Relaxed crystal structures

RuOsSi3 (Pbcn), relaxed in r2SCAN:
{"group": "Pbcn", "cell": {"a": 11.142, "b": 8.933, "c": 5.567}, "sites": [["Os", "8d", 0.2456, 0.188, 0.2379], ["Ru", "4c", 0, 0.578, 0.25], ["Ru", "4c", 0, 0.0394, 0.25], ["Si", "8d", 0.426, 0.2949, 0.4428], ["Si", "8d", 0.3214, 0.4373, 0.0883], ["Si", "8d", 0.1337, 0.4005, 0.3966]]}

Ta2Ir2GeSi (P-4m2), relaxed in r2SCAN:
{"group": "P-4m2", "cell": {"a": 4.204, "c": 5.955}, "sites": [["Ta", "1b", 0.5, 0.5, 0], ["Ta", "1d", 0, 0, 0.5], ["Ir", "2g", 0, 0.5, 0.2453], ["Si", "1a", 0, 0, 0], ["Ge", "1c", 0.5, 0.5, 0.5]]}

Ta9Ir8Si8 (F-43m), no spin, relaxed in r2SCAN:
{"group": "F-43m", "cell": {"a": 11.942}, "sites": [["Ta", "4a", 0, 0, 0], ["Ta", "16e", 0.8703, 0.8703, 0.8703], ["Ta", "16e", 0.3752, 0.3752, 0.3752], ["Ir", "4c", 0.25, 0.25, 0.25], ["Ir", "4d", 0.75, 0.75, 0.75], ["Ir", "24f", 0.252, 0, 0], ["Si", "16e", 0.1276, 0.1276, 0.1276], ["Si", "16e", 0.6231, 0.6231, 0.6231]]}

Os4GeSi7 (Cc), relaxed in r2SCAN:
{"group": "Cc", "cell": {"a": 10.237, "b": 8.14, "c": 8.264, "beta": 89.93}, "sites": [["Os", "4a", 0.2155, 0.7489, 0], ["Os", "4a", 0.784, 0.7494, 0.0061], ["Os", "4a", 0.5032, 0.0636, 0.1858], ["Os", "4a", 0.5022, 0.4425, 0.8204], ["Si", "4a", 0.1283, 0.0265, 0.0601], ["Si", "4a", 0.8724, 0.025, 0.0584], ["Si", "4a", 0.1287, 0.4721, 0.9453], ["Si", "4a", 0.8736, 0.4716, 0.9467], ["Ge", "4a", 0.3742, 0.802, 0.2276], ["Si", "4a", 0.63, 0.8017, 0.2283], ["Si", "4a", 0.374, 0.6988, 0.7783], ["Si", "4a", 0.6261, 0.6982, 0.7784]]}

RuOsSi4 (Cm), relaxed in r2SCAN:
{"group": "Cm", "cell": {"a": 8.638, "b": 2.982, "c": 7.464, "beta": 118.9}, "sites": [["Os", "2a", 0.154, 0, 0.2], ["Ru", "2a", 0.8454, 0, 0.7965], ["Si", "2a", 0.3925, 0, 0.0978], ["Si", "2a", 0.6061, 0, 0.8976], ["Si", "2a", 0.1435, 0, 0.5295], ["Si", "2a", 0.8576, 0, 0.4702]]}
